Relaxed crystal structures

Ba3CeS7 (Imm2), relaxed in r2SCAN+rVV10:
{"group": "Imm2", "cell": {"a": 5.558, "b": 11.987, "c": 9.114}, "sites": [["Ba", "2a", 0, 0, 0], ["Ba", "4d", 0, 0.2585, 0.2957], ["Ce", "2b", 0, 0.5, 0.9132], ["S", "2a", 0, 0, 0.3569], ["S", "4c", 0.3126, 0, 0.7035], ["S", "4d", 0, 0.2709, 0.951], ["S", "4d", 0, 0.4129, 0.6168]]}

BaS2O3 (P21/m), relaxed in r2SCAN+rVV10:
{"group": "P2_1/m", "cell": {"a": 5.286, "b": 5.098, "c": 8.355, "beta": 96.75}, "sites": [["Ba", "2e", 0.8396, 0.25, 0.7045], ["S", "2e", 0.6524, 0.25, 0.2973], ["S", "2e", 0.8213, 0.25, 0.0983], ["O", "2e", 0.3723, 0.25, 0.2615], ["O", "4f", 0.7345, 0.0135, 0.3938]]}

BaS2O3 (P-1), relaxed in r2SCAN+rVV10:
{"group": "P-1", "cell": {"a": 4.83, "b": 6.086, "c": 8.136, "alpha": 91.99, "beta": 107.43, "gamma": 100.64}, "sites": [["Ba", "2i", 0.6303, 0.7685, 0.2221], ["S", "2i", 0.084, 0.3002, 0.1857], ["S", "2i", 0.276, 0.1076, 0.3646], ["O", "2i", 0.0604, 0.5075, 0.275], ["O", "2i", 0.275, 0.3609, 0.0754], ["O", "2i", 0.7928, 0.1653, 0.0814]]}

BaMgSiS4 (I222), relaxed in r2SCAN+rVV10:
{"group": "I222", "cell": {"a": 7.658, "b": 7.731, "c": 6.033}, "sites": [["Ba", "2a", 0, 0, 0], ["Mg", "2b", 0.5, 0, 0], ["Si", "2d", 0, 0.5, 0], ["S", "8k", 0.1592, 0.3449, 0.2131]]}

BaMgSiS4 (I-4), relaxed in r2SCAN+rVV10:
{"group": "I-4", "cell": {"a": 6.681, "c": 7.932}, "sites": [["Ba", "2a", 0, 0, 0], ["Si", "2b", 0, 0, 0.5], ["Mg", "2c", 0, 0.5, 0.25], ["S", "8g", 0.1746, 0.1966, 0.3474]]}

BaZnSiS4 (I222), relaxed in r2SCAN+rVV10:
{"group": "I222", "cell": {"a": 7.551, "b": 7.801, "c": 5.876}, "sites": [["Ba", "2a", 0, 0, 0], ["Zn", "2b", 0.5, 0, 0], ["Si", "2d", 0, 0.5, 0], ["S", "8k", 0.1571, 0.3462, 0.2235]]}

BaSiOS2 (P21), relaxed in r2SCAN+rVV10:
{"group": "P2_1", "cell": {"a": 6.987, "b": 5.184, "c": 6.9, "beta": 73.1}, "sites": [["Ba", "2a", 0.323, 0.2, 0.3001], ["Si", "2a", 0.0641, 0.2872, 0.8728], ["O", "2a", -0.0166, 0.0968, 0.0721], ["S", "2a", 0.3762, 0.2279, 0.7711], ["S", "2a", 0.9153, 0.1959, 0.664]]}

BaSiOS2 (Ama2), relaxed in r2SCAN+rVV10:
{"group": "Ama2", "cell": {"a": 5.237, "b": 14.11, "c": 6.376}, "sites": [["Ba", "4b", 0.25, 0.1266, 0], ["Si", "4b", 0.25, 0.4365, 0.0802], ["O", "4a", 0, 0, 0.6665], ["S", "4b", 0.25, 0.3123, 0.2575], ["S", "4b", 0.25, 0.4134, 0.7609]]}

BaGeOS2 (Ama2), relaxed in r2SCAN+rVV10:
{"group": "Ama2", "cell": {"a": 5.434, "b": 14.254, "c": 6.348}, "sites": [["Ba", "4b", 0.25, 0.1233, 0], ["Ge", "4b", 0.25, 0.431, 0.0905], ["O", "4a", 0, 0, 0.7036], ["S", "4b", 0.25, 0.3044, 0.2781], ["S", "4b", 0.25, 0.4143, 0.7561]]}

BaMgSiS4 (I222), relaxed in r2SCAN:
{"group": "I222", "cell": {"a": 7.747, "b": 7.79, "c": 6.054}, "sites": [["Ba", "2a", 0, 0, 0], ["Mg", "2b", 0.5, 0, 0], ["Si", "2d", 0, 0.5, 0], ["S", "8k", 0.1568, 0.3459, 0.213]]}

BaMgSiS4 (Ama2), relaxed in r2SCAN+rVV10:
{"group": "Ama2", "cell": {"a": 10.904, "b": 10.745, "c": 6.085}, "sites": [["Ba", "4a", 0, 0, 0], ["Mg", "4b", 0.25, 0.2344, 0.5232], ["Si", "4b", 0.25, 0.2636, 0.0186], ["S", "8c", 0.0933, 0.2638, 0.8071], ["S", "4b", 0.25, 0.0962, 0.2126], ["S", "4b", 0.25, 0.4107, 0.2516]]}

BaMgSiS4 (P-42m), relaxed in r2SCAN+rVV10:
{"group": "P-42m", "cell": {"a": 7.702, "c": 6.039}, "sites": [["Ba", "2e", 0.5, 0, 0], ["Si", "1a", 0, 0, 0], ["Si", "1b", 0.5, 0.5, 0.5], ["Mg", "1c", 0, 0, 0.5], ["Mg", "1d", 0.5, 0.5, 0], ["S", "4n", 0.1566, 0.1566, 0.213], ["S", "4n", 0.6573, 0.6573, 0.7147]]}
